Relaxed structures: Pm-3m BaSnO3(100) on P4/nmm ThOTe(001)

1 cell of BaSnO3(100) on 1 of ThOTe(001), with [001] along [100]; the film is strained by +0.2% and +0.2% in the plane and +0.1% along its normal. The learned potential PET-MAD placed the film on the substrate, for up to three pairs of terminations. DFT then relaxed up to 6 Å on each side of the interface, with the rest of the substrate held and the rest of the film rigid, and the same atoms of each slab alone.

The interface (5 Ba, 21 O, 5 Sn, 6 Te and 6 Th atoms), relaxed in r2SCAN+rVV10:
43
Lattice="4.1307 0 0 0 4.1307 0 0 0 56" pbc="T T F"
Te 2.063 0 6.74
Th 4.127 2.065 8.291
O 2.065 2.066 9.533
O 0 4.13 9.532
Th 2.063 0.001 10.8
Te 0 2.065 12.268
Te 2.065 0 14.396
Th 0 2.065 15.885
O 0 0 17.166
O 2.065 2.065 17.166
Th 2.065 0 18.446
Te 0 2.065 19.935
Te 2.065 0 22.063
Th 4.13 2.065 23.547
O 0 0 24.825
O 2.064 2.065 24.824
Th 2.064 0 26.092
Te 4.129 2.066 27.643
O 4.112 0.002 30.742
O 2.047 2.068 30.742
Sn 4.112 2.068 30.777
Ba 2.046 0.002 32.744
O 4.112 2.068 32.793
O 4.112 0.002 34.843
O 2.046 2.068 34.843
Sn 4.112 2.068 34.85
Ba 2.046 0.002 36.901
O 4.112 2.068 36.901
O 4.112 0.002 38.965
O 2.046 2.068 38.965
Sn 4.112 2.068 38.965
Ba 2.046 0.002 41.028
O 4.112 2.068 41.028
O 4.112 0.002 43.092
O 2.046 2.068 43.092
Sn 4.112 2.068 43.092
Ba 2.044 0 45.123
O 4.111 2.068 45.152
O 4.112 0 47.199
O 2.046 2.066 47.199
Sn 4.111 2.066 47.222
Ba 2.047 0 49.133
O 4.108 2.066 49.259

The strained slab of Pm-3m BaSnO3(100) alone (5 Ba, 15 O and 5 Sn atoms), relaxed in r2SCAN+rVV10:
25
Lattice="4.1307 0 0 0 4.1307 0 0 0 32" pbc="T T F"
O 4.111 0.003 6.755
O 2.046 2.068 6.755
Sn 4.111 2.068 6.768
Ba 2.046 0.003 8.741
O 4.111 2.069 8.785
O 4.111 0.004 10.839
O 2.046 2.069 10.839
Sn 4.111 2.069 10.847
Ba 2.046 0.004 12.898
O 4.111 2.069 12.898
O 4.111 0.004 14.962
O 2.046 2.069 14.962
Sn 4.111 2.069 14.962
Ba 2.046 0.004 17.026
O 4.111 2.069 17.026
O 4.111 0.004 19.089
O 2.046 2.069 19.089
Sn 4.111 2.069 19.089
Ba 2.043 0.002 21.12
O 4.111 2.07 21.15
O 4.111 0.002 23.196
O 2.045 2.067 23.196
Sn 4.111 2.068 23.22
Ba 2.046 0.002 25.13
O 4.107 2.067 25.257

The interface (5 Ba, 21 O, 5 Sn, 6 Te and 6 Th atoms), relaxed in r2SCAN+rVV10:
43
Lattice="4.1307 0 0 0 4.1307 0 0 0 56" pbc="T T F"
Te 2.063 0 6.737
Th 4.127 2.065 8.288
O 2.065 2.066 9.53
O 0 4.13 9.529
Th 2.063 0.001 10.797
Te 0 2.065 12.265
Te 2.065 0 14.393
Th 0 2.065 15.882
O 0 0 17.163
O 2.065 2.065 17.163
Th 2.065 0 18.443
Te 0 2.065 19.932
Te 2.065 0 22.059
Th 0 2.074 23.539
O 0 0.016 24.812
O 2.066 2.078 24.817
Th 2.066 0.011 26.074
Te 0 2.082 27.669
O 0.003 0.576 30.802
Ba 2.068 2.659 30.933
Sn 0.002 0.592 32.835
O 2.068 0.597 32.861
O 0.003 2.656 32.866
O 0.003 0.596 34.908
Ba 2.068 2.662 34.927
Sn 0.003 0.6 36.962
O 2.068 0.6 36.962
O 0.003 2.666 36.962
O 0.003 0.6 39.026
Ba 2.068 2.666 39.026
Sn 0.003 0.6 41.089
O 2.068 0.6 41.089
O 0.003 2.666 41.089
O 0.003 0.6 43.153
Ba 2.068 2.666 43.153
Sn 0.004 0.6 45.205
O 2.069 0.6 45.211
O 0.005 2.666 45.21
O 0.002 0.599 47.264
Ba 2.067 2.663 47.318
Sn 0.001 0.598 49.288
O 2.066 0.597 49.304
O 0.005 2.663 49.305

The strained slab of Pm-3m BaSnO3(100) alone (5 Ba, 15 O and 5 Sn atoms), relaxed in r2SCAN+rVV10:
25
Lattice="4.1307 0 0 0 4.1307 0 0 0 32" pbc="T T F"
O 0.003 0.651 6.747
Ba 2.068 2.715 6.88
Sn 0.003 0.65 8.78
O 2.068 0.65 8.81
O 0.003 2.716 8.81
O 0.003 0.651 10.856
Ba 2.068 2.716 10.877
Sn 0.003 0.651 12.912
O 2.069 0.651 12.912
O 0.003 2.717 12.912
O 0.003 0.651 14.976
Ba 2.069 2.717 14.976
Sn 0.003 0.651 17.039
O 2.069 0.651 17.039
O 0.003 2.717 17.039
O 0.003 0.651 19.103
Ba 2.069 2.717 19.103
Sn 0.004 0.651 21.155
O 2.07 0.65 21.161
O 0.006 2.717 21.16
O 0.003 0.65 23.215
Ba 2.067 2.713 23.268
Sn 0.002 0.649 25.238
O 2.067 0.648 25.254
O 0.006 2.714 25.255
